Relaxed structures from a DFT study of Cu on Ir's site at the 1/2⟨110⟩ 60° dislocation in Ir (Fm-3m)

They can include metastable forms and reference structures, such as a clean host or a free molecule. Learned potentials proposed many of the starting structures, and made any amorphous part.

The defect in the dipole's cell (CuIr629), relaxed in PBEsol with the first 429 atoms held:
630
Lattice="41.2196 0 -0.6772 1.2199 26.5685 0.7014 0 0 8.1259" pbc="T T T"
Ir 34.02 0.874 -0.262
Ir 29.19 1.041 -0.292
Ir 24.336 1.26 -0.314
Ir 38.848 0.854 -0.192
Ir 35.643 3.057 -0.193
Ir 30.854 3.17 -0.224
Ir 26.027 3.374 -0.24
Ir 32.51 5.323 -0.163
Ir 27.737 5.492 -0.171
Ir 22.82 5.698 -0.175
Ir 40.429 3.069 -0.131
Ir 37.247 5.254 -0.142
Ir 34.148 7.5 -0.118
Ir 38.822 7.468 -0.115
Ir 29.502 7.641 -0.119
Ir 24.94 7.872 -0.109
Ir 20.484 8.04 -0.073
Ir 35.735 9.694 -0.085
Ir 40.367 9.702 -0.11
Ir 31.114 9.81 -0.072
Ir 26.536 10.019 -0.053
Ir 37.292 11.902 -0.063
Ir 38.824 14.131 -0.053
Ir 40.341 16.377 -0.074
Ir 41.806 18.627 -0.056
Ir 16.011 7.983 0.024
Ir 32.693 11.983 -0.032
Ir 28.119 12.183 -0.007
Ir 34.266 14.157 0.003
Ir 29.71 14.351 0.036
Ir 35.823 16.353 0.028
Ir 31.289 16.51 0.081
Ir 37.31 18.581 0.092
Ir 32.864 18.65 0.14
Ir 28.342 18.902 0.157
Ir 35.217 20.875 0.216
Ir 30.177 21.048 0.21
Ir 11.497 7.925 0.259
Ir 40.238 20.882 0.269
Ir 36.831 23.016 0.337
Ir 31.897 23.159 0.285
Ir 27.056 23.379 0.269
Ir 28.732 25.497 0.338
Ir 8.376 9.992 0.387
Ir 5.27 12.09 0.448
Ir 6.76 14.384 0.36
Ir 3.665 16.476 0.445
Ir 38.463 25.213 0.425
Ir 33.594 25.281 0.363
Ir 2.274 7.549 0.544
Ir 6.922 7.704 0.468
Ir 3.773 9.811 0.503
Ir 2.172 14.21 0.516
Ir 41.779 23.073 0.463
Ir 2.463 0.949 0.604
Ir 3.997 3.19 0.607
Ir 0.762 5.301 0.563
Ir 5.506 5.436 0.586
Ir 0.671 11.952 0.553
Ir 7.292 1.122 0.678
Ir 8.803 3.365 0.669
Ir 10.305 5.602 0.677
Ir 13.699 3.519 0.879
Ir 21.9 1.357 1.022
Ir 18.641 3.585 1.041
Ir 36.431 0.846 1.119
Ir 31.609 0.943 1.074
Ir 26.766 1.15 1.052
Ir 33.252 3.097 1.143
Ir 28.447 3.265 1.122
Ir 23.597 3.489 1.104
Ir 15.245 5.711 1.092
Ir 38.034 3.048 1.187
Ir 34.88 5.274 1.2
Ir 39.614 5.263 1.228
Ir 30.131 5.398 1.186
Ir 25.317 5.599 1.183
Ir 20.22 5.746 1.175
Ir 36.484 7.469 1.239
Ir 41.159 7.496 1.235
Ir 31.819 7.558 1.235
Ir 27.206 7.746 1.238
Ir 18.258 8.008 1.315
Ir 22.705 7.995 1.259
Ir 33.421 9.737 1.276
Ir 38.051 9.682 1.26
Ir 28.818 9.905 1.289
Ir 24.265 10.141 1.319
Ir 34.992 11.925 1.309
Ir 39.591 11.913 1.266
Ir 30.401 12.073 1.334
Ir 36.546 14.123 1.334
Ir 41.104 14.159 1.255
Ir 38.084 16.353 1.338
Ir 3.972 20.985 1.343
Ir 2.131 25.277 1.271
Ir 25.842 12.299 1.363
Ir 31.987 14.239 1.375
Ir 27.432 14.466 1.405
Ir 33.558 16.403 1.414
Ir 39.549 18.618 1.397
Ir 5.482 23.209 1.39
Ir 6.988 25.452 1.382
Ir 13.752 7.978 1.495
Ir 29.015 16.632 1.451
Ir 35.088 18.574 1.476
Ir 30.62 18.785 1.506
Ir 32.638 20.94 1.566
Ir 37.769 20.859 1.583
Ir 27.77 21.151 1.564
Ir 29.471 23.274 1.63
Ir 9.222 7.81 1.74
Ir 10.664 10.097 1.656
Ir 7.565 12.187 1.735
Ir 5.95 16.577 1.71
Ir 39.316 23.04 1.737
Ir 34.341 23.053 1.656
Ir 36.027 25.218 1.743
Ir 31.159 25.386 1.703
Ir 26.309 25.604 1.682
Ir 6.079 9.893 1.807
Ir 4.466 14.286 1.794
Ir 40.907 25.24 1.843
Ir 0.049 0.886 1.904
Ir 1.602 3.119 1.934
Ir 3.131 5.362 1.928
Ir 4.603 7.618 1.871
Ir 1.461 9.747 1.895
Ir 2.972 12.011 1.86
Ir 1.386 16.41 1.887
Ir 2.84 18.652 1.851
Ir 4.875 1.031 1.997
Ir 6.399 3.274 1.99
Ir 7.892 5.521 1.958
Ir 11.224 3.461 2.081
Ir 16.165 3.555 2.34
Ir 12.782 5.647 2.277
Ir 34.02 0.874 2.447
Ir 29.19 1.041 2.416
Ir 24.336 1.26 2.395
Ir 21.138 3.581 2.435
Ir 1.477 20.935 2.418
Ir 38.848 0.854 2.517
Ir 35.643 3.057 2.515
Ir 30.854 3.17 2.485
Ir 26.027 3.374 2.469
Ir 32.51 5.323 2.546
Ir 27.737 5.492 2.538
Ir 17.706 5.741 2.507
Ir 22.82 5.698 2.534
Ir 40.429 3.069 2.577
Ir 37.247 5.254 2.567
Ir 34.148 7.5 2.59
Ir 38.822 7.468 2.594
Ir 29.502 7.641 2.589
Ir 24.94 7.872 2.6
Ir 20.484 8.04 2.636
Ir 35.735 9.694 2.624
Ir 40.367 9.702 2.598
Ir 31.114 9.81 2.636
Ir 37.292 11.902 2.645
Ir 40.341 16.377 2.635
Ir 16.011 7.983 2.732
Ir 26.536 10.019 2.656
Ir 32.693 11.983 2.677
Ir 28.119 12.183 2.702
Ir 38.824 14.131 2.655
Ir 34.266 14.157 2.712
Ir 29.71 14.351 2.745
Ir 35.823 16.353 2.737
Ir 41.806 18.627 2.653
Ir 3.046 23.114 2.665
Ir 4.559 25.355 2.693
Ir 31.289 16.51 2.79
Ir 37.31 18.581 2.8
Ir 32.864 18.65 2.849
Ir 28.342 18.902 2.866
Ir 35.217 20.875 2.925
Ir 30.177 21.048 2.919
Ir 11.497 7.925 2.968
Ir 40.238 20.882 2.977
Ir 36.831 23.016 3.045
Ir 31.897 23.159 2.993
Ir 27.056 23.379 2.977
Ir 28.732 25.497 3.046
Ir 8.376 9.992 3.096
Ir 6.76 14.384 3.069
Ir 5.106 18.754 3.079
Ir 38.463 25.213 3.134
Ir 33.594 25.281 3.072
Ir 6.922 7.704 3.177
Ir 3.773 9.811 3.212
Ir 5.27 12.09 3.156
Ir 2.172 14.21 3.225
Ir 3.665 16.476 3.154
Ir 41.779 23.073 3.171
Ir 2.463 0.949 3.312
Ir 3.997 3.19 3.316
Ir 0.762 5.301 3.272
Ir 5.506 5.436 3.295
Ir 2.274 7.549 3.253
Ir 0.671 11.952 3.262
Ir 7.292 1.122 3.386
Ir 8.803 3.365 3.377
Ir 10.305 5.602 3.386
Ir 13.699 3.519 3.587
Ir 21.9 1.357 3.731
Ir 18.641 3.585 3.749
Ir 36.431 0.846 3.828
Ir 31.609 0.943 3.783
Ir 26.766 1.15 3.761
Ir 28.447 3.265 3.831
Ir 23.597 3.489 3.813
Ir 15.245 5.711 3.801
Ir 38.034 3.048 3.895
Ir 33.252 3.097 3.852
Ir 34.88 5.274 3.908
Ir 39.614 5.263 3.937
Ir 30.131 5.398 3.894
Ir 25.317 5.599 3.892
Ir 20.22 5.746 3.883
Ir 36.484 7.469 3.947
Ir 41.159 7.496 3.944
Ir 31.819 7.558 3.943
Ir 27.206 7.746 3.947
Ir 18.258 8.008 4.023
Ir 22.705 7.995 3.968
Ir 33.421 9.737 3.985
Ir 38.051 9.682 3.968
Ir 28.818 9.905 3.998
Ir 24.265 10.141 4.028
Ir 34.992 11.925 4.018
Ir 39.591 11.913 3.974
Ir 30.401 12.073 4.043
Ir 36.546 14.123 4.043
Ir 41.104 14.159 3.963
Ir 38.084 16.353 4.047
Ir 2.131 25.277 3.98
Ir 25.842 12.299 4.071
Ir 31.987 14.239 4.084
Ir 27.432 14.466 4.114
Ir 33.558 16.403 4.122
Ir 39.549 18.618 4.106
Ir 3.972 20.985 4.051
Ir 5.482 23.209 4.098
Ir 6.988 25.452 4.091
Ir 13.752 7.978 4.203
Ir 29.015 16.632 4.16
Ir 35.088 18.574 4.184
Ir 30.62 18.785 4.215
Ir 32.638 20.94 4.275
Ir 37.769 20.859 4.292
Ir 27.77 21.151 4.273
Ir 29.471 23.274 4.339
Ir 9.222 7.81 4.449
Ir 10.664 10.097 4.365
Ir 7.565 12.187 4.444
Ir 5.95 16.577 4.419
Ir 39.316 23.04 4.446
Ir 34.341 23.053 4.365
Ir 31.159 25.386 4.411
Ir 26.309 25.604 4.39
Ir 6.079 9.893 4.516
Ir 4.466 14.286 4.503
Ir 36.027 25.218 4.452
Ir 0.049 0.886 4.613
Ir 1.602 3.119 4.642
Ir 3.131 5.362 4.637
Ir 4.603 7.618 4.579
Ir 1.461 9.747 4.604
Ir 2.972 12.011 4.569
Ir 1.386 16.41 4.595
Ir 2.84 18.652 4.56
Ir 40.907 25.24 4.552
Ir 4.875 1.031 4.705
Ir 6.399 3.274 4.699
Ir 7.892 5.521 4.667
Ir 11.224 3.461 4.79
Ir 16.165 3.555 5.048
Ir 12.782 5.647 4.985
Ir 29.19 1.041 5.125
Ir 24.336 1.26 5.103
Ir 21.138 3.581 5.144
Ir 1.477 20.935 5.127
Ir 34.02 0.874 5.156
Ir 38.848 0.854 5.226
Ir 35.643 3.057 5.224
Ir 30.854 3.17 5.194
Ir 26.027 3.374 5.178
Ir 27.737 5.492 5.246
Ir 17.706 5.741 5.216
Ir 22.82 5.698 5.243
Ir 40.429 3.069 5.286
Ir 32.51 5.323 5.254
Ir 37.247 5.254 5.275
Ir 34.148 7.5 5.299
Ir 38.822 7.468 5.302
Ir 29.502 7.641 5.298
Ir 24.94 7.872 5.308
Ir 20.484 8.04 5.344
Ir 35.735 9.694 5.333
Ir 40.367 9.702 5.307
Ir 31.114 9.81 5.345
Ir 40.341 16.377 5.343
Ir 16.011 7.983 5.441
Ir 26.536 10.019 5.365
Ir 37.292 11.902 5.354
Ir 32.693 11.983 5.385
Ir 28.119 12.183 5.411
Ir 38.824 14.131 5.364
Ir 34.266 14.157 5.42
Ir 35.823 16.353 5.446
Ir 41.806 18.627 5.361
Ir 3.046 23.114 5.374
Ir 4.559 25.355 5.402
Ir 29.71 14.351 5.454
Ir 31.289 16.51 5.499
Ir 37.31 18.581 5.509
Ir 32.864 18.65 5.557
Ir 28.342 18.902 5.574
Ir 35.217 20.875 5.634
Ir 30.177 21.048 5.628
Ir 11.497 7.925 5.676
Ir 40.238 20.882 5.686
Ir 31.897 23.159 5.702
Ir 27.056 23.379 5.686
Ir 8.376 9.992 5.804
Ir 6.76 14.384 5.778
Ir 5.106 18.754 5.788
Ir 36.831 23.016 5.754
Ir 38.463 25.213 5.842
Ir 33.594 25.281 5.78
Ir 28.732 25.497 5.755
Ir 6.922 7.704 5.885
Ir 3.773 9.811 5.921
Ir 5.27 12.09 5.865
Ir 2.172 14.21 5.933
Ir 3.665 16.476 5.862
Ir 41.779 23.073 5.88
Ir 2.463 0.949 6.021
Ir 3.997 3.19 6.024
Ir 0.762 5.301 5.981
Ir 5.506 5.436 6.003
Ir 2.274 7.549 5.961
Ir 0.671 11.952 5.971
Ir 7.292 1.122 6.095
Ir 8.803 3.365 6.086
Ir 10.305 5.602 6.094
Ir 13.699 3.519 6.296
Ir 21.9 1.357 6.439
Ir 36.431 0.846 6.537
Ir 31.609 0.943 6.492
Ir 26.766 1.15 6.47
Ir 28.447 3.265 6.539
Ir 23.597 3.489 6.521
Ir 18.641 3.585 6.458
Ir 15.245 5.711 6.509
Ir 38.034 3.048 6.604
Ir 33.252 3.097 6.561
Ir 34.88 5.274 6.617
Ir 39.614 5.263 6.645
Ir 30.131 5.398 6.603
Ir 25.317 5.599 6.6
Ir 20.22 5.746 6.592
Ir 36.484 7.469 6.656
Ir 41.159 7.496 6.652
Ir 31.819 7.558 6.652
Ir 27.206 7.746 6.655
Ir 18.258 8.008 6.732
Ir 22.705 7.995 6.677
Ir 33.421 9.737 6.694
Ir 38.051 9.682 6.677
Ir 28.818 9.905 6.707
Ir 24.265 10.141 6.737
Ir 34.992 11.925 6.726
Ir 39.591 11.913 6.683
Ir 41.104 14.159 6.672
Ir 2.131 25.277 6.689
Ir 30.401 12.073 6.752
Ir 25.842 12.299 6.78
Ir 36.546 14.123 6.752
Ir 31.987 14.239 6.792
Ir 27.432 14.466 6.823
Ir 33.558 16.403 6.831
Ir 38.084 16.353 6.755
Ir 39.549 18.618 6.814
Ir 3.972 20.985 6.76
Ir 5.482 23.209 6.807
Ir 6.988 25.452 6.799
Ir 13.752 7.978 6.912
Ir 29.015 16.632 6.869
Ir 35.088 18.574 6.893
Ir 30.62 18.785 6.923
Ir 32.638 20.94 6.983
Ir 37.769 20.859 7.001
Ir 27.77 21.151 6.981
Ir 29.471 23.274 7.048
Ir 10.664 10.097 7.074
Ir 5.95 16.577 7.128
Ir 34.341 23.053 7.074
Ir 31.159 25.386 7.12
Ir 26.309 25.604 7.099
Ir 9.222 7.81 7.158
Ir 6.079 9.893 7.224
Ir 7.565 12.187 7.153
Ir 4.466 14.286 7.211
Ir 39.316 23.04 7.155
Ir 36.027 25.218 7.16
Ir 0.049 0.886 7.322
Ir 3.131 5.362 7.346
Ir 4.603 7.618 7.288
Ir 1.461 9.747 7.313
Ir 2.972 12.011 7.277
Ir 1.386 16.41 7.304
Ir 2.84 18.652 7.269
Ir 40.907 25.24 7.261
Ir 4.875 1.031 7.414
Ir 1.602 3.119 7.351
Ir 6.399 3.274 7.407
Ir 7.892 5.521 7.376
Ir 11.224 3.461 7.498
Ir 12.782 5.647 7.694
Ir 16.165 3.555 7.757
Ir 1.477 20.935 7.836
Ir 21.138 3.581 7.852
Ir 17.706 5.741 7.925
Ir 3.046 23.114 8.083
Ir 4.559 25.355 8.11
Ir 5.106 18.754 8.497
Ir 21.997 10.231 -0.01
Ir 23.564 12.403 0.024
Ir 17.475 10.247 0.074
Ir 19 12.503 0.071
Ir 25.146 14.571 0.064
Ir 15.953 14.685 0.139
Ir 20.551 14.697 0.091
Ir 26.726 16.741 0.108
Ir 22.117 16.889 0.12
Ir 12.946 10.178 0.213
Ir 14.444 12.433 0.159
Ir 11.352 14.571 0.23
Ir 23.697 19.075 0.16
Ir 25.381 21.24 0.206
Ir 9.859 12.287 0.304
Ir 23.892 25.695 0.314
Ir 12.146 1.302 0.775
Ir 17.028 1.386 0.949
Ir 19.733 10.261 1.378
Ir 21.283 12.47 1.397
Ir 22.85 14.651 1.431
Ir 15.215 10.22 1.491
Ir 16.724 12.466 1.462
Ir 13.652 14.638 1.534
Ir 18.249 14.709 1.469
Ir 24.426 16.828 1.468
Ir 15.176 16.9 1.52
Ir 19.799 16.925 1.481
Ir 12.044 19.035 1.541
Ir 26.035 19 1.513
Ir 16.707 19.131 1.507
Ir 21.377 19.123 1.516
Ir 8.79 21.141 1.481
Ir 13.543 21.283 1.505
Ir 18.266 21.345 1.539
Ir 10.292 23.387 1.457
Ir 15.083 23.518 1.521
Ir 11.821 25.629 1.455
Ir 12.153 12.372 1.579
Ir 9.054 14.484 1.646
Ir 10.546 16.767 1.585
Ir 7.4 18.868 1.626
Ir 23.007 21.308 1.555
Ir 24.652 23.468 1.614
Ir 19.866 23.556 1.58
Ir 16.653 25.743 1.566
Ir 21.483 25.749 1.647
Ir 9.72 1.217 2.072
Ir 14.584 1.353 2.225
Ir 19.469 1.397 2.348
Ir 21.996 10.231 2.698
Ir 23.563 12.404 2.733
Ir 17.474 10.246 2.783
Ir 19.004 12.484 2.778
Ir 25.145 14.571 2.772
Ir 15.953 14.683 2.849
Ir 20.549 14.698 2.8
Ir 26.726 16.741 2.817
Ir 22.115 16.891 2.829
Ir 6.396 21.055 2.808
Ir 11.17 21.219 2.849
Ir 7.889 23.301 2.78
Ir 12.69 23.462 2.838
Ir 9.408 25.544 2.773
Ir 12.945 10.179 2.922
Ir 14.444 12.431 2.866
Ir 11.35 14.57 2.938
Ir 12.858 16.841 2.897
Ir 17.484 16.923 2.85
Ir 9.711 18.96 2.923
Ir 14.378 19.092 2.878
Ir 19.04 19.143 2.868
Ir 23.715 19.075 2.868
Ir 25.381 21.241 2.915
Ir 15.908 21.329 2.876
Ir 20.637 21.343 2.901
Ir 17.474 23.553 2.906
Ir 14.233 25.701 2.857
Ir 9.86 12.287 3.014
Ir 8.244 16.68 2.994
Ir 22.259 23.53 2.953
Ir 23.892 25.695 3.023
Ir 19.07 25.763 2.97
Ir 12.147 1.302 3.485
Ir 17.028 1.386 3.657
Ir 19.733 10.26 4.088
Ir 21.283 12.471 4.107
Ir 22.85 14.65 4.139
Ir 15.216 10.219 4.199
Ir 16.725 12.469 4.171
Ir 13.653 14.638 4.242
Ir 18.248 14.708 4.175
Ir 24.425 16.828 4.177
Ir 15.17 16.886 4.222
Ir 19.791 16.93 4.191
Ir 12.041 19.033 4.244
Ir 26.035 19.001 4.222
Cu 16.709 19.134 4.22
Ir 21.379 19.125 4.221
Ir 8.791 21.141 4.19
Ir 13.55 21.277 4.214
Ir 18.275 21.357 4.241
Ir 10.292 23.387 4.165
Ir 15.084 23.521 4.224
Ir 11.822 25.628 4.164
Ir 12.157 12.38 4.287
Ir 10.548 16.769 4.292
Ir 7.4 18.868 4.335
Ir 23.004 21.306 4.263
Ir 24.652 23.468 4.322
Ir 19.866 23.556 4.288
Ir 16.652 25.741 4.274
Ir 9.054 14.484 4.354
Ir 21.475 25.742 4.355
Ir 9.72 1.217 4.781
Ir 14.584 1.353 4.934
Ir 19.469 1.397 5.056
Ir 21.997 10.231 5.407
Ir 23.563 12.404 5.442
Ir 17.474 10.246 5.492
Ir 19.004 12.484 5.487
Ir 25.145 14.571 5.481
Ir 20.548 14.698 5.508
Ir 26.727 16.741 5.525
Ir 22.114 16.891 5.537
Ir 6.396 21.055 5.517
Ir 7.889 23.301 5.489
Ir 12.69 23.462 5.547
Ir 9.408 25.544 5.482
Ir 12.945 10.179 5.63
Ir 14.444 12.43 5.577
Ir 11.35 14.57 5.648
Ir 15.953 14.682 5.556
Ir 12.858 16.84 5.604
Ir 17.482 16.925 5.552
Ir 9.711 18.96 5.632
Ir 14.375 19.092 5.578
Ir 19.039 19.144 5.569
Ir 23.715 19.075 5.577
Ir 11.17 21.219 5.558
Ir 25.381 21.241 5.624
Ir 15.906 21.331 5.578
Ir 20.637 21.343 5.607
Ir 17.474 23.553 5.613
Ir 14.234 25.7 5.567
Ir 9.859 12.287 5.721
Ir 8.244 16.68 5.703
Ir 22.26 23.53 5.664
Ir 23.892 25.695 5.731
Ir 19.07 25.763 5.68
Ir 12.147 1.302 6.194
Ir 17.028 1.386 6.366
Ir 19.732 10.261 6.798
Ir 21.283 12.47 6.816
Ir 22.85 14.651 6.847
Ir 15.215 10.219 6.908
Ir 16.725 12.465 6.879
Ir 13.653 14.638 6.949
Ir 18.249 14.711 6.879
Ir 24.426 16.828 6.886
Ir 15.176 16.9 6.923
Ir 19.798 16.926 6.901
Ir 12.043 19.035 6.948
Ir 26.034 19.001 6.932
Ir 16.707 19.133 6.933
Ir 21.376 19.122 6.923
Ir 8.789 21.142 6.899
Ir 13.542 21.283 6.925
Ir 18.266 21.345 6.941
Ir 10.293 23.387 6.873
Ir 15.082 23.518 6.928
Ir 11.821 25.629 6.872
Ir 12.153 12.372 6.998
Ir 10.546 16.767 7.001
Ir 7.401 18.868 7.045
Ir 23.008 21.308 6.971
Ir 24.652 23.468 7.03
Ir 19.866 23.556 6.996
Ir 16.653 25.744 6.982
Ir 9.054 14.484 7.062
Ir 21.483 25.749 7.065
Ir 9.72 1.216 7.489
Ir 14.581 1.353 7.642
Ir 19.469 1.397 7.765
Ir 6.397 21.055 8.225
Ir 7.888 23.301 8.198
Ir 9.407 25.544 8.19
Ir 12.859 16.841 8.314
Ir 17.488 16.924 8.265
Ir 9.729 18.96 8.34
Ir 14.373 19.097 8.29
Ir 19.042 19.139 8.282
Ir 11.166 21.222 8.266
Ir 15.903 21.33 8.289
Ir 20.636 21.342 8.316
Ir 12.686 23.464 8.255
Ir 17.474 23.551 8.322
Ir 14.243 25.684 8.277
Ir 8.244 16.681 8.411
Ir 22.256 23.529 8.371
Ir 19.069 25.761 8.387

The defect in the perfect supercell (CuIr242), relaxed in PBEsol with the first 39 atoms held:
243
Lattice="21.1117 0 1.3543 11.7287 19.9043 1.3543 0 0 8.1259" pbc="T T T"
Ir 7.037 6.635 1.354
Ir 8.601 8.846 1.354
Ir 7.819 4.423 2.709
Ir 9.383 6.635 2.709
Ir 6.255 8.846 2.709
Ir 10.947 8.846 2.709
Ir 25.021 8.846 2.709
Ir 17.202 11.058 2.709
Ir 21.894 11.058 2.709
Ir 18.766 13.27 2.709
Ir 20.33 15.481 2.709
Ir 7.037 6.635 4.063
Ir 8.601 8.846 4.063
Ir 19.548 11.058 4.063
Ir 21.112 13.27 4.063
Ir 7.819 4.423 5.417
Ir 9.383 6.635 5.417
Ir 6.255 8.846 5.417
Ir 10.947 8.846 5.417
Ir 25.021 8.846 5.417
Ir 17.202 11.058 5.417
Ir 21.894 11.058 5.417
Ir 18.766 13.27 5.417
Ir 20.33 15.481 5.417
Ir 7.037 6.635 6.772
Ir 8.601 8.846 6.772
Ir 19.548 11.058 6.772
Ir 21.112 13.27 6.772
Ir 7.819 4.423 8.126
Ir 9.383 6.635 8.126
Ir 6.255 8.846 8.126
Ir 10.947 8.846 8.126
Ir 25.021 8.846 8.126
Ir 17.202 11.058 8.126
Ir 21.894 11.058 8.126
Ir 18.766 13.27 8.126
Ir 20.33 15.481 8.126
Ir 19.548 11.058 9.48
Ir 21.112 13.27 9.48
Ir 2.341 0 1.35
Ir 7.035 -0.001 1.355
Ir 11.728 -0.001 1.355
Ir 16.421 0 1.351
Ir 3.91 2.213 1.353
Ir 8.601 2.211 1.354
Ir 13.296 2.211 1.354
Ir 17.985 2.209 1.352
Ir 5.474 4.423 1.354
Ir 10.166 4.423 1.355
Ir 14.858 4.422 1.354
Ir 11.729 6.634 1.355
Ir 16.42 6.635 1.354
Ir 13.293 8.845 1.354
Ir 10.165 11.058 1.355
Ir 14.856 11.059 1.354
Ir 11.729 13.269 1.354
Ir 13.291 15.483 1.354
Ir 4.674 0 2.709
Ir 9.383 0 2.709
Ir 14.08 0 2.705
Ir 18.766 0 2.71
Ir 1.561 2.21 2.708
Ir 6.255 2.21 2.708
Ir 10.947 2.211 2.709
Ir 15.642 2.209 2.71
Ir 20.323 2.202 2.701
Ir 3.126 4.422 2.708
Ir 12.511 4.422 2.708
Ir 17.203 4.419 2.705
Ir 21.893 4.421 2.708
Ir 4.691 6.635 2.709
Ir 14.075 6.634 2.709
Ir 18.767 6.635 2.708
Ir 23.457 6.634 2.709
Ir 15.639 8.845 2.709
Ir 20.329 8.846 2.708
Ir 7.819 11.057 2.708
Ir 12.51 11.059 2.709
Ir 26.585 11.059 2.708
Ir 9.381 13.268 2.708
Ir 14.074 13.27 2.709
Ir 23.458 13.269 2.708
Ir 28.15 13.268 2.709
Ir 10.945 15.486 2.704
Ir 15.637 15.482 2.708
Ir 25.02 15.481 2.709
Ir 29.713 15.482 2.708
Ir 12.507 17.695 2.71
Ir 17.201 17.693 2.709
Ir 21.894 17.693 2.709
Ir 26.586 17.694 2.707
Ir 31.275 17.695 2.705
Ir 2.34 0 4.067
Ir 7.037 0 4.062
Ir 11.746 0 4.062
Ir 16.423 0.003 4.062
Ir 3.911 2.213 4.063
Ir 8.601 2.212 4.063
Ir 13.292 2.213 4.063
Ir 17.982 2.208 4.064
Ir 5.473 4.423 4.063
Ir 10.165 4.424 4.063
Ir 14.854 4.423 4.063
Ir 19.547 4.42 4.062
Ir 11.729 6.635 4.063
Ir 16.426 6.619 4.063
Ir 21.111 6.633 4.063
Ir 13.292 8.847 4.063
Ir 17.983 8.845 4.063
Ir 22.676 8.847 4.063
Ir 10.166 11.059 4.063
Ir 14.857 11.058 4.063
Ir 24.24 11.059 4.063
Ir 11.723 13.286 4.063
Ir 16.42 13.269 4.063
Ir 25.804 13.269 4.064
Ir 13.295 15.482 4.063
Ir 17.983 15.481 4.063
Ir 22.676 15.481 4.063
Ir 27.368 15.483 4.062
Ir 14.857 17.691 4.063
Ir 19.547 17.693 4.063
Ir 24.239 17.691 4.063
Ir 28.937 17.702 4.056
Ir 11.726 19.902 4.064
Ir -0.002 0.001 5.421
Ir 4.692 0.001 5.417
Ir 9.385 0 5.417
Ir 14.079 0 5.421
Ir 18.765 0 5.416
Ir 1.563 2.211 5.418
Ir 6.255 2.212 5.417
Ir 10.947 2.211 5.417
Ir 15.642 2.209 5.415
Ir 20.323 2.203 5.424
Ir 3.129 4.423 5.417
Ir 12.512 4.422 5.418
Ir 17.204 4.419 5.422
Ir 21.892 4.421 5.418
Ir 4.691 6.635 5.417
Ir 14.075 6.634 5.417
Ir 18.768 6.636 5.418
Ir 23.457 6.635 5.416
Ir 15.639 8.845 5.417
Ir 20.33 8.847 5.417
Ir 7.819 11.058 5.418
Ir 12.51 11.059 5.417
Ir 26.585 11.058 5.418
Ir 9.382 13.269 5.418
Ir 14.074 13.27 5.417
Ir 23.458 13.27 5.417
Ir 28.15 13.271 5.417
Ir 10.946 15.485 5.421
Ir 15.637 15.482 5.418
Ir 25.023 15.482 5.417
Ir 29.713 15.485 5.418
Ir 12.507 17.696 5.416
Ir 17.202 17.693 5.417
Ir 21.894 17.694 5.417
Ir 26.588 17.694 5.417
Ir 31.278 17.696 5.416
Ir 2.344 0.002 6.772
Ir 7.036 0 6.772
Ir 11.727 -0.001 6.771
Ir 16.423 -0.001 6.775
Ir 3.908 2.212 6.771
Ir 8.602 2.211 6.771
Ir 13.296 2.21 6.771
Ir 17.986 2.21 6.775
Ir 5.474 4.424 6.771
Ir 10.165 4.422 6.771
Ir 14.858 4.421 6.772
Ir 19.547 4.422 6.772
Ir 11.729 6.634 6.771
Ir 16.421 6.636 6.771
Ir 21.111 6.636 6.771
Ir 13.293 8.845 6.772
Ir 17.984 8.846 6.771
Ir 22.676 8.846 6.772
Ir 10.165 11.058 6.771
Ir 14.856 11.059 6.772
Ir 24.24 11.058 6.772
Ir 11.729 13.269 6.772
Ir 16.42 13.271 6.771
Ir 25.803 13.27 6.771
Ir 13.291 15.483 6.772
Ir 17.983 15.482 6.771
Ir 22.675 15.481 6.772
Ir 27.368 15.483 6.772
Ir 14.853 17.694 6.772
Ir 19.548 17.693 6.771
Ir 24.239 17.691 6.772
Ir 28.937 17.702 6.779
Ir 4.693 0.001 8.126
Ir 9.385 0 8.126
Ir 14.076 -0.002 8.126
Cu 18.766 0.001 8.126
Ir 1.563 2.211 8.124
Ir 6.255 2.212 8.126
Ir 10.949 2.212 8.126
Ir 15.649 2.205 8.125
Ir 20.33 2.213 8.125
Ir 3.129 4.423 8.127
Ir 12.511 4.423 8.126
Ir 17.205 4.421 8.126
Ir 21.891 4.421 8.126
Ir 4.691 6.635 8.125
Ir 14.075 6.634 8.126
Ir 18.766 6.633 8.126
Ir 23.452 6.626 8.125
Ir 15.639 8.846 8.126
Ir 20.33 8.846 8.126
Ir 7.819 11.058 8.126
Ir 12.51 11.059 8.126
Ir 26.586 11.059 8.126
Ir 9.383 13.271 8.126
Ir 14.074 13.27 8.126
Ir 23.458 13.269 8.127
Ir 28.149 13.268 8.125
Ir 10.944 15.483 8.125
Ir 15.638 15.481 8.126
Ir 25.02 15.481 8.125
Ir 29.713 15.483 8.127
Ir 12.5 17.7 8.127
Ir 17.2 17.693 8.126
Ir 21.894 17.692 8.126
Ir 26.586 17.693 8.127
Ir 31.275 17.697 8.128
Ir 21.109 0.001 9.477
Ir 19.548 4.421 9.479
Ir 21.112 6.636 9.481
Ir 17.984 8.846 9.48
Ir 22.675 8.845 9.48
Ir 24.24 11.057 9.48
Ir 16.42 13.271 9.481
Ir 25.809 13.278 9.481
Ir 17.984 15.482 9.481
Ir 22.676 15.48 9.48
Ir 27.369 15.484 9.48
Ir 14.853 17.694 9.48
Ir 19.547 17.693 9.48
Ir 24.241 17.693 9.48
Ir 28.931 17.692 9.481
